Relaxed surfaces of MgI2 (P-3m1)

Miller indices refer to the conventional cell with roughly a = 4.1 Å, c = 6.7 Å. A slab's termination, or an adsorbate's site, needn't be the most stable one. Unless it was free, the lattice is the bulk crystal's, which may come from another functional.

A (0001) slab (4 I and 2 Mg atoms), relaxed in r2SCAN+rVV10:
6
Lattice="4.085 0 0 -2.0425 3.5377 0 0 0 24.3393" pbc="T T F"
I 2.043 1.179 6.993
Mg 0 0 8.684
I 0 2.358 10.373
I 2.043 1.179 13.966
Mg 0 0 15.655
I 0 2.358 17.346

A (01-13) slab (18 I and 9 Mg atoms), relaxed in r2SCAN+rVV10:
27
Lattice="4.085 0 0 -2.0425 12.5491 0 0 0 30.974" pbc="T T F"
I 2.043 1.751 6.872
Mg 2.043 12.419 7.887
I 0 10.521 8
I 0 4.876 8.779
Mg 2.043 2.977 9.551
I 0 1.078 10.431
I 2.043 7.913 10.763
Mg 0 6.004 11.508
I 2.043 4.087 12.266
I 0 10.889 12.763
Mg 2.043 8.97 13.495
I 0 7.055 14.246
I 0 1.342 14.748
Mg 0 11.968 15.487
I 2.043 10.045 16.226
I 2.043 4.331 16.728
Mg 0 2.417 17.479
I 2.043 0.498 18.211
I 0 7.3 18.708
Mg 2.042 5.383 19.466
I 0 3.474 20.211
I 2.042 10.308 20.543
Mg 0 8.41 21.423
I 2.042 6.511 22.195
I 2.042 0.866 22.974
Mg 2.042 11.517 23.087
I 0 9.636 24.102

A (10-13) slab (18 I and 9 Mg atoms), relaxed in r2SCAN+rVV10:
27
Lattice="4.085 0 0 2.0425 12.5491 0 0 0 33.491" pbc="T T F"
I 4.085 1.33 7.098
I 4.085 10.221 8.7
Mg 2.043 0.509 8.798
I 2.043 7.233 10.706
Mg 2.043 10.162 10.793
I 4.085 0.527 10.941
I 4.085 4.247 12.701
Mg 4.085 7.152 12.778
I 4.085 10.058 12.86
I 2.043 1.253 14.679
Mg 2.043 4.161 14.775
I 2.043 7.069 14.854
I 2.043 10.8 16.647
Mg 4.085 1.162 16.745
I 4.085 4.074 16.844
I 4.085 7.805 18.637
Mg 4.085 10.713 18.716
I 2.043 1.072 18.812
I 2.043 4.816 20.631
Mg 2.043 7.722 20.713
I 2.043 10.626 20.79
I 4.085 1.798 22.55
Mg 4.085 4.712 22.698
I 4.085 7.64 22.785
Mg 2.043 1.816 24.693
I 2.043 4.652 24.791
I 4.085 0.995 26.393

A (01-12) slab (14 I and 7 Mg atoms), relaxed in r2SCAN+rVV10:
21
Lattice="4.085 0 0 0 9.7418 0 0 0 29.7029" pbc="T T F"
I 2.043 1.97 6.884
I 2.043 7.782 7.236
Mg 0 9.666 7.499
I 0 4.63 9.397
Mg 2.043 2.623 9.758
I 0 0.587 10.238
I 2.043 7.187 11.954
Mg 0 5.168 12.294
I 2.043 3.151 12.659
I 0 9.733 14.512
Mg 2.043 7.708 14.851
I 0 5.684 15.191
I 2.043 2.524 17.044
Mg 0 0.507 17.409
I 2.043 8.23 17.749
I 0 5.088 19.465
Mg 2.043 3.052 19.945
I 0 1.045 20.305
Mg 0 5.751 22.204
I 2.043 7.635 22.467
I 2.043 3.705 22.819

A (0001) slab (6 I and 3 Mg atoms), relaxed in r2SCAN+rVV10 with the first 3 atoms held:
9
Lattice="4.085 0 0 -2.0425 3.5377 0 0 0 31.0356" pbc="T T F"
I 2.043 1.179 13.856
Mg 0 0 15.518
I 0 2.358 17.179
I 2.043 1.179 6.993
Mg 0 0 8.684
I 0 2.358 10.373
I 2.043 1.179 20.662
Mg 0 0 22.351
I 0 2.358 24.042
